Relaxed crystal structures

GeSe (P-3m1), relaxed in r2SCAN+D4:
{"group": "P-3m1", "cell": {"a": 3.628, "c": 10.292}, "sites": [["Ge", "2c", 0, 0, 0.1981], ["Se", "2d", "1/3", "2/3", 0.3366]]}

ZnGeAs2 (I-42d), relaxed in r2SCAN+D4:
{"group": "I-42d", "cell": {"a": 5.652, "c": 11.154}, "sites": [["Zn", "4a", 0, 0, 0], ["Ge", "4b", 0, 0, 0.5], ["As", "8d", 0.2508, 0.25, 0.125]]}

AlGeS (R-3m), relaxed in r2SCAN+D4:
{"group": "R-3m", "cell": {"a": 3.75, "c": 32.863}, "sites": [["Al", "6c", 0, 0, 0.4218], ["Ge", "6c", 0, 0, 0.3478], ["S", "6c", 0, 0, 0.1169]]}

AlGeSe (P-3m1), relaxed in r2SCAN+D4:
{"group": "P-3m1", "cell": {"a": 3.841, "c": 11.392}, "sites": [["Al", "2d", "1/3", "2/3", 0.2552], ["Ge", "2d", "1/3", "2/3", 0.0401], ["Se", "2d", "2/3", "1/3", 0.3502]]}

AlGeSe (P-3m1), relaxed in r2SCAN+D4:
{"group": "P-3m1", "cell": {"a": 3.855, "c": 11.98}, "sites": [["Al", "2d", "1/3", "2/3", 0.2413], ["Ge", "2d", "1/3", "2/3", 0.0376], ["Se", "2c", 0, 0, 0.3308]]}
